Relaxed structures: amorphous SiO2/HfO2 with an oxide layer of 75% In and 25% Nb

Each slab has the added oxide between SiO2 below and HfO2 above. Learned potentials melted, quenched and relaxed it. DFT then relaxed only its middle, for up to 12 steps.

A slab (Hf24In6Nb2O110Si24), relaxed in r2SCAN:
166
Lattice="10.5 0 0 0 10.5 0 0 0 29" pbc="T T F"
O 7.008 1.477 5.176
O 7.602 4.289 5.209
O 7.91 9.407 5.261
O 3.692 1.853 5.376
O 8.846 6.849 5.434
O 3.615 4.779 5.477
O 2.352 7.379 5.552
O 5.194 10.15 5.58
O 0.074 8.82 5.784
Si 6.789 10.482 5.82
Si 7.038 2.917 5.946
O 2.514 9.981 5.878
Si 9.007 8.393 5.987
Si 3.836 0.393 6.13
Si 3.943 3.288 6.131
Si 7.943 5.652 6.081
Si 2.973 6.073 6.299
Si 1.629 8.667 6.272
O 6.534 6.389 6.394
O 5.534 3.272 6.486
O 8.116 2.613 7.112
O 1.665 5.462 7.05
O 4.109 6.675 7.305
O 2.869 3.189 7.36
O 8.678 5.124 7.445
O 6.96 10.434 7.441
O 8.649 8.45 7.585
O 3.984 0.674 7.735
O 0.127 3.354 7.664
Si 5.672 6.67 7.725
Si 1.584 4.051 7.828
O 1.655 8.47 7.899
Si 9.042 3.619 7.96
O 6.181 8.06 8.42
Si 7.398 9.168 8.361
O 5.913 5.393 8.693
Si 3.652 0.678 9.288
O 1.826 4.233 9.45
Si 1.495 9.092 9.371
O 2.19 0.053 9.498
O 8.673 3.392 9.505
O 10.478 9.268 9.812
O 7.884 9.572 9.829
O 3.923 2.18 9.905
O 4.791 0.04 10.321
Si 5.683 5.398 10.316
O 2.298 8.044 10.286
O 6.584 2.026 10.634
O 4.244 4.737 10.634
Si 9.151 9.014 10.7
Si 7.726 3.185 10.806
Si 2.663 4.421 10.818
Si 5.08 1.555 10.934
O 5.683 6.898 10.931
O 8.914 7.407 10.929
O 6.88 4.573 11.027
O 2.026 5.751 11.539
Si 2.307 7.333 11.719
O 8.699 2.878 12.02
O 2.468 3.274 11.963
O 9.267 9.852 12.074
Si 5.302 7.588 12.352
O 3.687 7.749 12.431
O 4.624 1.839 12.467
In 9.695 6.473 12.477
O 0.96 7.79 12.533
O 6.114 8.883 12.759
Si 3.42 2.724 13.165
O 5.653 6.404 13.47
In 7.885 9.576 13.497
O 9.911 4.862 13.676
O 4.112 3.998 13.93
In 8.543 2.853 14.001
O 9.102 7.751 14.107
O 7.341 1.102 14.232
O 2.592 1.842 14.243
O 6.9 4.041 14.442
In 0.685 8.371 14.477
Nb 5.474 5.079 14.721
O 2.37 7.385 14.96
Si 10.441 4.716 15.221
O 1.556 4.901 15.406
O 9.93 3.194 15.604
O 7.614 9.48 15.62
Nb 6.256 0.53 15.767
O 0.203 9.603 15.917
O 5.14 2.105 16.048
Si 2.414 6.191 16.007
In 8.087 7.458 15.975
O 4.978 9.793 15.992
O 9.78 5.909 16.136
O 6.498 6.101 16.125
In 2.748 1.958 16.227
O 3.977 5.684 16.218
O 1.695 6.723 17.416
O 1.181 1.123 17.544
O 3.296 3.402 17.645
O 6.449 0.698 17.727
O 9.078 0.861 17.834
O 9.269 7.852 17.826
O 6.531 7.997 17.77
Hf 10.309 9.761 17.768
O 3.775 0.698 17.907
Hf 5.325 6.261 17.852
O 3.986 7.839 17.947
O 0.897 4.214 17.95
O 5.92 4.27 18.02
O 8.892 4.244 18.064
Hf 5.084 2.463 18.165
Hf 10.244 2.583 18.211
Hf 10.29 5.888 18.215
Hf 5.078 9.507 18.213
O 1.369 9.364 19.003
Hf 2.505 7.565 19.314
Hf 2.402 0.726 19.391
Hf 7.759 0.749 19.439
Hf 2.401 4.164 19.362
Hf 7.487 4.307 19.445
Hf 7.796 7.877 19.415
O 6.575 6.169 19.511
O 6.562 2.431 19.613
O 3.804 5.84 19.589
O 1.233 2.423 19.695
O 1.222 6.026 19.737
O 6.528 9.577 19.697
O 9.043 6.099 19.849
O 9.114 9.563 19.794
O 9.08 2.433 19.886
O 3.83 2.464 19.879
O 3.778 9.529 19.866
O 7.931 0.734 21.507
O 2.681 0.751 21.508
O 2.681 4.245 21.501
O 7.931 4.235 21.502
O 7.931 7.737 21.505
O 2.681 7.753 21.504
O 5.21 0.742 21.7
O 10.46 0.744 21.703
O 5.21 4.242 21.697
O 10.46 4.242 21.703
O 5.21 7.745 21.699
O 10.458 7.747 21.704
Hf 4.095 2.493 21.986
Hf 9.346 2.491 21.989
Hf 4.098 5.994 21.983
Hf 9.348 5.991 21.988
Hf 4.094 9.494 21.99
Hf 9.344 9.494 21.992
Hf 1.431 0.747 23.094
Hf 6.68 0.737 23.091
Hf 1.436 4.244 23.089
Hf 6.683 4.237 23.087
Hf 1.433 7.747 23.091
Hf 6.681 7.737 23.09
O 0.285 2.496 23.519
O 2.728 2.5 23.463
O 5.534 2.49 23.514
O 7.975 2.486 23.46
O 0.29 5.996 23.514
O 2.731 5.997 23.455
O 5.537 5.991 23.511
O 7.98 5.981 23.46
O 0.283 9.499 23.52
O 2.726 9.498 23.465
O 5.533 9.49 23.518
O 7.975 9.482 23.466

A slab (Hf24In6Nb2O110Si24), relaxed in r2SCAN:
166
Lattice="10.5 0 0 0 10.5 0 0 0 29" pbc="T T F"
O 9.705 2.914 5.147
O 0.666 5.363 5.065
O 2.442 7.147 5.434
O 4.953 0.424 5.505
O 10.183 0.298 5.574
O 7.594 1.298 5.585
O 0.193 8.203 5.671
O 2.316 9.972 5.671
Si 9.18 1.547 5.923
Si 10.303 4.247 5.88
O 4.221 5.457 5.913
Si 0.956 6.766 5.888
O 5.508 2.968 6.04
O 4.506 8.368 6.133
Si 0.749 9.684 6.137
Si 6.073 1.426 6.187
O 6.653 5.391 6.178
Si 3.874 9.891 6.208
O 9.153 5.271 6.339
Si 3.725 6.947 6.37
Si 5.353 4.503 6.557
O 0.578 3.699 7.201
Si 7.882 5.614 7.183
O 9.308 1.839 7.522
O 0.909 6.389 7.487
O 6.154 0.969 7.753
O 7.91 7.113 7.834
O 0.769 9.697 7.77
O 3.804 10.355 7.772
O 3.369 6.848 7.967
O 5.13 4.514 8.178
Si 10.492 2.656 8.297
O 7.689 4.542 8.405
Si 4.909 0.551 8.722
O 1.204 1.643 8.675
Si 2.011 6.292 8.673
Si 1.003 0.083 9.098
Si 6.301 4.765 9.261
Si 7.773 7.198 9.441
O 9.859 3.441 9.517
O 2.074 4.886 9.475
O 4.515 1.877 9.61
O 1.659 7.454 9.724
O 6.454 6.292 9.794
O 2.28 10.024 9.921
O 5.205 10.026 9.957
O 7.563 8.657 10.075
O 9.116 6.621 10.236
O 10.296 10.405 10.188
O 6.038 3.824 10.514
Si 2.236 8.586 10.678
Si 4.85 2.753 10.956
Si 9.782 3.35 11.112
Si 2.174 4.497 11.086
O 3.459 3.522 11.303
O 3.699 8.374 11.316
Si 4.744 9.654 11.487
O 8.952 2.075 11.598
O 0.81 3.671 11.582
O 8.704 4.541 11.672
Si 7.544 8.662 11.71
Si 8.845 6.175 11.784
O 0.996 8.688 11.792
Si 10.36 9.933 11.751
O 2.269 5.859 11.895
O 7.58 7.1 12.234
O 6.166 9.277 12.247
O 8.899 9.392 12.219
O 5.642 2.152 12.258
O 4.014 0.175 12.475
O 0.42 0.496 12.792
In 7.497 2.868 12.802
O 9.876 6.319 13.016
In 1.398 6.972 13.313
O 3.831 4.955 14.069
O 9.563 2.841 14.166
O 7.172 4.385 14.188
In 4.735 0.457 14.387
Hf 0.512 1.504 14.442
O 2.011 2.858 14.615
In 9.519 4.839 14.553
O 1.198 5.317 14.65
O 1.376 8.415 14.657
Si 2.497 4.4 14.837
O 4.393 8.761 14.926
O 4.964 2.601 15.23
Hf 5.408 4.495 15.16
O 2.769 0.423 15.398
O 6.232 0.124 15.849
O 10.224 0.597 15.953
Hf 2.629 8.873 15.996
In 5.956 8.369 16.18
O 3.107 4.29 16.372
O 9.557 5.628 16.402
O 6.131 6.124 16.396
In 3.17 2.086 16.547
O 2.997 7.067 16.795
O 7.502 8.992 17.552
O 1.287 9.408 17.687
O 4.761 9.356 17.725
O 1.397 1.777 17.78
Hf 6.336 0.422 17.885
Hf 10.349 0.45 17.893
O 4.709 1.754 17.868
O 8.149 4.074 17.989
O 1.069 4.244 17.981
O 8.323 1.082 18.098
Hf 2.751 5.596 18.067
O 4.732 4.671 18.22
Nb 9.895 5.341 18.182
Hf 6.623 5.524 18.344
O 0.733 6.66 18.608
O 8.518 6.557 18.853
O 6.146 7.187 19.321
O 3.103 7.149 19.419
Hf 1.367 8.404 19.425
Hf 7.967 8.422 19.374
Hf 8.262 2.71 19.491
Nb 1.352 2.896 19.484
Hf 4.737 3.019 19.488
Hf 4.569 8.505 19.503
O 10.201 1.783 19.618
O 6.428 1.855 19.567
O 9.889 9.351 19.621
O 2.904 2.005 19.84
O 9.888 4.292 19.926
O 2.752 4.442 19.912
O 6.396 9.715 19.884
O 6.48 4.327 19.996
O 2.905 9.634 19.989
O 1.152 3.207 21.595
O 4.654 3.204 21.59
O 8.153 3.208 21.59
O 1.16 8.457 21.577
O 4.654 8.456 21.588
O 8.154 8.458 21.581
O 1.158 0.487 21.774
O 4.659 0.483 21.787
O 8.156 0.485 21.781
O 1.16 5.732 21.779
O 4.657 5.732 21.78
O 8.157 5.735 21.778
Hf 2.908 4.617 22.074
Hf 6.407 4.618 22.069
Hf 9.906 4.62 22.075
Hf 2.906 9.869 22.066
Hf 6.408 9.87 22.071
Hf 9.907 9.873 22.06
Hf 1.156 1.952 23.175
Hf 4.658 1.955 23.176
Hf 8.157 1.957 23.174
Hf 1.16 7.209 23.163
Hf 4.659 7.203 23.171
Hf 8.158 7.208 23.166
O 2.907 3.249 23.55
O 6.405 3.249 23.545
O 2.902 8.501 23.541
O 6.41 8.498 23.543
O 9.908 8.503 23.531
O 2.903 0.806 23.594
O 6.41 0.807 23.602
O 9.909 0.808 23.591
O 9.9 3.252 23.552
O 2.909 6.058 23.595
O 6.408 6.057 23.594
O 9.909 6.063 23.593

A slab (Hf24In6Nb2O110Si24), relaxed in r2SCAN:
166
Lattice="10.5 0 0 0 10.5 0 0 0 30" pbc="T T F"
O 9.567 7.525 5.514
O 6.724 8.22 5.492
O 1.742 6.793 5.969
O 4.538 7.1 6.013
Si 8.147 7.855 6.282
Si 5.357 8.448 6.431
Si 0.199 6.823 6.492
O 7.968 3.675 6.662
O 10.166 5.298 6.741
Si 3.17 6.574 6.742
O 4.016 9.436 6.773
O 5.403 3.307 6.942
O 6.979 1.038 6.954
O 3.407 5.007 6.993
O 7.877 6.436 7.126
O 8.493 9.266 7.064
Si 6.842 2.643 7.29
Si 8.683 5.002 7.348
O 6.141 8.973 7.788
Si 7.304 10.127 7.775
Si 4.506 4.257 7.909
O 0.11 7.643 7.894
O 3.148 7.397 8.146
Si 3.329 9.028 8.221
O 1.824 9.548 8.471
O 5.345 5.358 8.822
O 6.963 2.756 8.9
O 3.683 3.305 8.92
O 8.854 4.557 8.921
Si 0.592 8.653 9.058
O 7.638 0.006 9.302
O 9.391 1.949 9.547
O 4.172 9.455 9.537
O 10.077 9.801 9.541
Si 8.328 3.19 9.632
Si 9.033 0.409 10.048
O 1.029 7.774 10.339
Si 5.332 5.835 10.391
Si 3.533 3.465 10.54
O 4.413 7.122 10.661
O 2.009 3.946 10.814
O 6.779 6.298 10.976
Si 4.306 8.7 10.973
O 7.701 3.465 11.091
O 4.598 4.565 11.117
O 3.736 2.116 11.442
O 9.335 6.906 11.357
O 8.933 0.372 11.63
O 9.996 4.074 11.678
Si 0.371 7.27 11.712
O 5.646 9.235 11.776
O 3.053 8.939 11.941
Si 1.034 4.393 11.998
Si 7.895 6.69 12.102
O 1.199 5.989 12.263
Si 8.55 3.91 12.366
O 5.909 2.414 12.817
Si 4.362 1.915 12.921
O 0.41 8.381 12.938
O 7.994 5.299 12.99
O 7.727 7.995 13.029
In 9.064 9.57 13.162
Si 5.723 9.77 13.293
O 4.466 0.335 13.429
O 1.242 3.572 13.37
O 8.429 2.727 13.497
O 7.055 0.225 13.653
Si 7.076 1.893 13.788
In 2.327 8.905 13.768
O 3.623 2.629 14.141
O 5.498 8.709 14.486
O 9.872 0.241 14.611
O 9.973 5.19 14.892
Nb 0.904 3.944 15.199
O 1.971 10.345 15.16
O 6.593 2.285 15.312
O 3.276 7.737 15.311
O 5.364 6.121 15.354
O 2.387 4.918 15.493
Si 4.93 7.646 15.583
Si 0.508 0.426 15.685
O 1.068 2.032 15.821
In 3.224 1.621 15.852
In 6.017 4.356 16.037
O 8.051 7.096 16.537
Nb 9.358 5.847 16.606
O 7.654 10.266 16.575
In 2.229 6.575 16.721
O 4.406 0.267 16.81
Hf 6.264 0.991 16.899
O 4.46 3.233 16.89
O 7.898 4.376 16.902
O 0.264 7.12 16.912
O 0.319 4.307 17.055
O 5.206 8.123 17.137
O 0.203 10.364 17.165
In 7.507 8.674 17.812
O 2.461 7.99 18.308
O 6.551 2.28 18.402
O 2.556 5.328 18.484
O 2.317 2.745 18.616
Hf 4.159 9.331 18.614
O 9.456 2.751 18.746
O 5.866 4.959 18.662
O 9.37 5.498 18.736
Hf 0.758 9.175 18.686
O 6.027 10.213 18.706
O 2.489 10.474 18.678
Hf 4.063 3.86 18.783
O 9.347 8.582 18.888
Hf 0.671 3.877 19.022
Hf 7.777 3.919 18.975
O 7.278 7.58 19.635
O 4.321 7.679 19.952
Hf 2.473 1.324 20.137
O 4.346 2.382 20.095
Hf 2.459 6.606 20.112
Hf 9.255 6.935 20.124
Hf 6.123 1.154 20.174
Hf 5.846 6.349 20.172
O 0.729 7.654 20.212
Hf 9.412 1.362 20.259
O 0.562 10.413 20.405
O 0.71 2.417 20.518
O 7.833 0.015 20.631
O 7.694 2.554 20.562
O 0.89 5.143 20.583
O 4.085 5.144 20.598
O 7.686 5.264 20.626
O 4.223 10.407 20.573
O 2.457 1.101 22.259
O 5.968 1.103 22.256
O 9.462 1.108 22.256
O 2.465 6.351 22.251
O 5.96 6.353 22.254
O 9.461 6.356 22.251
O 2.462 3.821 22.447
O 5.961 3.824 22.444
O 2.46 9.074 22.448
O 9.46 9.079 22.447
O 9.461 3.829 22.451
O 5.961 9.075 22.453
Hf 0.713 4.94 22.734
Hf 4.212 4.94 22.734
Hf 7.71 4.942 22.734
Hf 0.71 10.194 22.74
Hf 4.21 10.188 22.739
Hf 7.711 10.194 22.741
Hf 2.461 2.355 23.842
Hf 5.962 2.356 23.838
Hf 9.461 2.356 23.843
Hf 2.46 7.601 23.837
Hf 5.96 7.603 23.84
Hf 9.46 7.606 23.836
O 0.708 1.06 24.217
O 4.213 1.059 24.209
O 7.715 1.061 24.216
O 0.713 6.31 24.205
O 4.211 6.307 24.209
O 7.71 6.31 24.208
O 0.712 3.503 24.266
O 4.212 3.501 24.264
O 7.709 3.504 24.263
O 4.208 8.75 24.267
O 0.709 8.751 24.264
O 7.711 8.752 24.266

A slab (Hf24In6Nb2O110Si24), relaxed in r2SCAN:
166
Lattice="10.5 0 0 0 10.5 0 0 0 29" pbc="T T F"
O 8.241 4.316 5.102
O 5.349 4.508 5.234
O 0.232 5.026 5.221
O 10.277 2.437 5.623
O 2.716 5.594 5.635
O 0.695 7.567 5.692
Si 9.689 3.949 5.807
Si 6.854 4.629 5.917
O 0.072 10.287 5.87
Si 1.188 6.043 6.039
O 8.18 1.117 6.064
O 2.595 9.152 6.051
Si 3.985 4.705 6.16
O 5.634 1.477 6.283
Si 9.772 1.103 6.422
O 3.477 3.138 6.399
O 6.851 6.189 6.426
Si 0.996 9.025 6.358
O 5.046 8.304 6.863
Si 7.044 1.832 6.979
Si 4.295 1.884 7.096
O 6.988 3.467 7.068
Si 3.743 9.258 7.2
O 3.729 0.395 7.413
O 9.613 4.097 7.435
O 4.532 5.652 7.41
Si 5.669 6.847 7.366
O 0.929 5.877 7.65
O 0.747 9.041 7.969
O 9.845 1.242 8.073
O 7.288 1.22 8.475
O 4.702 2.615 8.48
Si 10.188 5.199 8.473
O 3.22 8.6 8.593
O 8.946 6.193 8.758
O 6.398 7.083 8.791
Si 8.722 0.794 9.098
Si 1.734 8.509 9.214
O 8.761 9.7 9.416
O 2.938 4.569 9.645
Si 7.628 6.483 9.684
Si 4.03 3.36 9.81
O 0.354 4.74 9.87
O 1.614 7.029 9.85
O 9.046 1.661 10.412
Si 1.75 5.469 10.385
O 7.469 5.099 10.523
O 1.662 9.553 10.472
O 3.338 2.203 10.733
O 5.212 3.993 10.683
O 7.652 7.693 10.776
Si 8.366 9.127 10.885
Si 6.573 4.158 11.497
O 7.555 10.39 11.556
Si 8.154 1.413 11.739
O 9.677 8.725 11.734
O 7.167 2.682 11.855
O 1.875 5.571 11.971
O 3.734 8.907 12.044
Si 2.257 9.566 11.975
Si 3.066 2.11 12.323
O 2.245 0.636 12.527
O 1.756 2.979 12.812
O 6.373 4.905 12.914
O 9.18 1.317 12.965
O 1.312 8.829 13.052
O 4.334 2.342 13.243
Si 10.28 8.345 13.179
Si 4.611 8.619 13.389
O 5.935 9.52 13.422
O 5.004 7.048 13.6
Hf 0.425 1.716 13.665
In 1.317 4.962 13.822
O 10.205 6.854 13.798
Si 6.168 5.998 14.094
O 9.425 9.317 14.21
O 10.195 3.358 14.476
O 7.522 6.805 14.491
O 3.621 9.132 14.611
In 7.338 8.876 14.692
In 4.67 3.187 15.112
O 2.88 4.27 15.146
O 0.715 0.63 15.281
O 5.671 5.129 15.384
O 0.802 5.63 15.781
Hf 9.595 6.706 15.865
O 4.556 1.221 15.955
O 6.905 2.965 16.247
Hf 9.136 3.179 16.236
O 0.588 8.365 16.207
O 5.753 8.822 16.155
Nb 4.175 9.942 16.219
Nb 9.997 9.975 16.162
O 8.633 0.903 16.333
O 8.465 5.066 16.422
O 8.493 8.537 16.442
O 0.712 3.204 16.963
Hf 2.177 4.649 17.012
O 4.285 3.897 17.404
Hf 6.254 4.75 17.423
O 2.874 9.518 17.495
In 6.715 1.348 17.58
O 10.148 6.742 17.932
O 2.461 6.487 18.031
O 5.35 6.534 18.005
In 6.336 8.382 18.144
O 10.455 10.007 18.057
O 5.294 10.299 18.075
O 9.099 2.88 18.227
Hf 1.195 8.151 18.256
O 6.273 3.13 18.806
In 0.865 2.413 18.883
O 2.283 3.954 19.044
O 2.693 1.348 19.106
O 7.576 5.254 19.054
O 7.74 0.895 19.324
O 7.974 8.342 19.304
Hf 4.094 3.055 19.448
Hf 3.894 6.705 19.522
Hf 3.745 10.198 19.538
Hf 9.077 6.545 19.588
O 2.572 8.422 19.737
Hf 9.127 10.085 19.654
Hf 8.162 3.383 19.79
O 5.069 8.337 19.996
O 9.877 4.727 20.126
O 4.729 4.899 20.11
O 10.391 8.239 20.051
O 10.302 1.24 20.153
O 4.94 1.3 20.172
O 3.77 3.071 21.72
O 9.019 3.065 21.721
O 3.769 6.566 21.72
O 9.018 6.569 21.72
O 3.768 10.065 21.719
O 9.018 10.067 21.721
O 1.049 3.066 21.916
O 6.298 3.066 21.918
O 1.047 6.562 21.917
O 6.297 6.568 21.916
O 1.045 10.065 21.917
O 6.298 10.067 21.917
Hf 5.186 1.316 22.201
Hf 10.434 1.316 22.203
Hf 5.184 4.817 22.203
Hf 10.434 4.814 22.204
Hf 5.184 8.318 22.202
Hf 10.433 8.313 22.203
Hf 2.522 3.066 23.307
Hf 7.771 3.066 23.307
Hf 2.521 6.563 23.307
Hf 7.77 6.567 23.306
Hf 2.52 10.064 23.304
Hf 7.772 10.066 23.308
O 1.377 1.316 23.73
O 3.818 1.318 23.672
O 6.626 1.316 23.732
O 9.069 1.319 23.678
O 1.375 4.814 23.733
O 3.818 4.819 23.679
O 6.624 4.818 23.731
O 9.065 4.817 23.675
O 1.377 8.314 23.727
O 3.819 8.316 23.677
O 6.627 8.319 23.73
O 9.069 8.316 23.679

A slab (Hf24In6Nb2O110Si24), relaxed in r2SCAN:
166
Lattice="10.5 0 0 0 10.5 0 0 0 29" pbc="T T F"
O 6.974 1.133 5.105
O 1.548 0.157 5.329
O 4.211 0.313 5.285
O 9.504 0.503 5.295
O 8.792 3.213 5.295
Si 8.408 1.641 5.694
O 10.424 8.464 5.823
O 9.564 5.928 5.943
Si 5.689 0.572 5.955
Si 2.854 0.858 6.001
Si 0.152 10.073 5.988
O 3.076 2.492 6.076
Si 8.686 4.574 6.24
O 7.142 5.053 6.221
O 6.045 9.573 6.45
Si 9.586 7.378 6.72
O 4.683 4.481 6.838
O 8.088 7.968 6.819
O 5.433 1.809 6.992
Si 4.251 2.934 7.138
O 8.391 1.663 7.328
Si 5.97 5.375 7.285
O 5.741 6.997 7.364
Si 6.633 8.383 7.362
O 2.651 0.529 7.611
O 0.215 10.229 7.624
O 0.504 2.255 7.666
O 9.149 4.119 7.734
Si 9.465 2.589 8.13
Si 1.196 0.878 8.245
O 10.138 7.206 8.253
O 3.826 2.789 8.677
O 6.43 4.784 8.721
O 6.766 9.087 8.805
O 5.223 0.496 9.565
O 9.275 2.579 9.717
O 1.292 0.76 9.826
Si 4.609 1.955 9.849
Si 10.227 7.544 9.82
O 9.925 9.065 10.115
Si 6.406 10.005 10.055
O 5.86 2.86 10.349
Si 5.933 4.473 10.275
O 1.229 7.157 10.439
O 9.096 6.622 10.524
O 7.656 0.32 10.691
O 3.546 1.794 11.03
O 1.02 2.999 11.077
Si 9.911 2.977 11.135
O 4.532 4.957 11.059
O 7.076 5.046 11.202
O 5.912 9.047 11.262
In 0.534 10.168 11.355
O 3.374 8.492 11.501
Si 8.497 5.649 11.631
Si 2.263 2.309 11.827
O 9.495 4.38 11.792
Si 2.08 7.517 11.77
O 9.352 1.8 12.113
Si 8.251 0.603 12.164
Si 4.761 8.742 12.321
Si 3.696 4.913 12.476
O 2.602 6.141 12.474
O 1.731 0.995 12.671
O 2.84 3.536 12.736
O 1.157 8.534 12.676
O 9.218 9.91 12.717
O 7.001 0.982 13.132
O 8.302 6.331 13.056
O 5.091 7.553 13.287
O 4.65 10.155 13.278
O 4.518 4.85 13.9
Si 5.708 0.725 14.049
In 10.168 8.919 14.231
O 4.713 1.971 14.26
In 2.74 0.239 14.374
O 10.402 6.917 14.675
In 8.595 5.703 14.903
In 4.905 6.615 15.047
O 9.562 1.832 15.241
O 2.212 1.987 15.364
O 2.766 7.169 15.37
O 1.234 9.651 15.399
O 6.251 0.352 15.526
Hf 3.876 3.345 15.485
O 6.958 7.228 15.454
O 2.196 4.42 15.647
O 10.262 4.605 15.708
Nb 1.235 6.065 15.716
O 8.724 9.284 15.751
O 3.889 9.784 15.976
Hf 0.527 2.756 16.124
In 8.236 0.817 16.355
O 7.675 4.808 16.501
O 4.718 5.019 16.498
Si 7.75 8.179 16.49
Hf 2.277 8.812 16.881
O 4.14 2.081 17.278
O 0.988 6.994 17.287
O 8.802 7.186 17.337
O 6.764 9.102 17.419
Hf 5.103 0.091 17.454
O 10.033 1.363 17.789
O 6.816 1.275 17.857
O 3.61 7.442 17.91
O 1.284 3.193 18.032
Nb 7.989 5.362 18.187
O 6.52 6.689 18.168
Hf 4.702 5.662 18.428
O 0.795 9.196 18.444
O 3.181 10.108 18.353
O 8.469 3.429 18.519
O 9.992 5.276 18.796
O 6.329 4.413 19.025
Hf 3.159 2.431 19.079
O 3.482 4.299 19.128
Hf 10.37 7.386 19.099
Hf 10.207 0.146 19.33
Hf 10.287 3.257 19.343
Hf 6.863 2.491 19.428
Hf 6.96 8.258 19.413
O 8.792 9.22 19.38
O 5.34 9.521 19.392
Hf 3.566 8.496 19.614
O 1.315 1.548 19.947
O 4.964 1.765 19.879
O 8.412 6.726 19.938
O 8.725 1.585 20.043
O 4.97 7.011 20.044
O 1.642 7.123 19.995
O 3.288 2.898 21.602
O 6.8 2.896 21.604
O 10.296 2.898 21.605
O 3.292 8.146 21.596
O 6.8 8.146 21.598
O 10.295 8.147 21.598
O 3.291 0.369 21.796
O 6.796 0.368 21.794
O 10.293 0.37 21.799
O 3.294 5.618 21.797
O 6.793 5.616 21.793
O 10.292 5.617 21.797
Hf 1.542 1.485 22.088
Hf 5.043 1.483 22.081
Hf 8.545 1.487 22.086
Hf 1.542 6.732 22.079
Hf 5.044 6.733 22.081
Hf 8.543 6.734 22.079
Hf 3.292 4.146 23.188
Hf 6.793 4.149 23.187
Hf 10.292 4.147 23.19
Hf 3.292 9.394 23.183
Hf 6.795 9.398 23.183
Hf 10.293 9.394 23.185
O 1.542 0.04 23.614
O 5.044 0.042 23.606
O 8.543 0.044 23.613
O 1.545 2.851 23.564
O 5.04 2.852 23.552
O 8.548 2.852 23.563
O 1.542 5.294 23.611
O 5.045 5.294 23.614
O 8.539 5.295 23.611
O 1.545 8.097 23.553
O 5.044 8.101 23.552
O 8.546 8.101 23.555
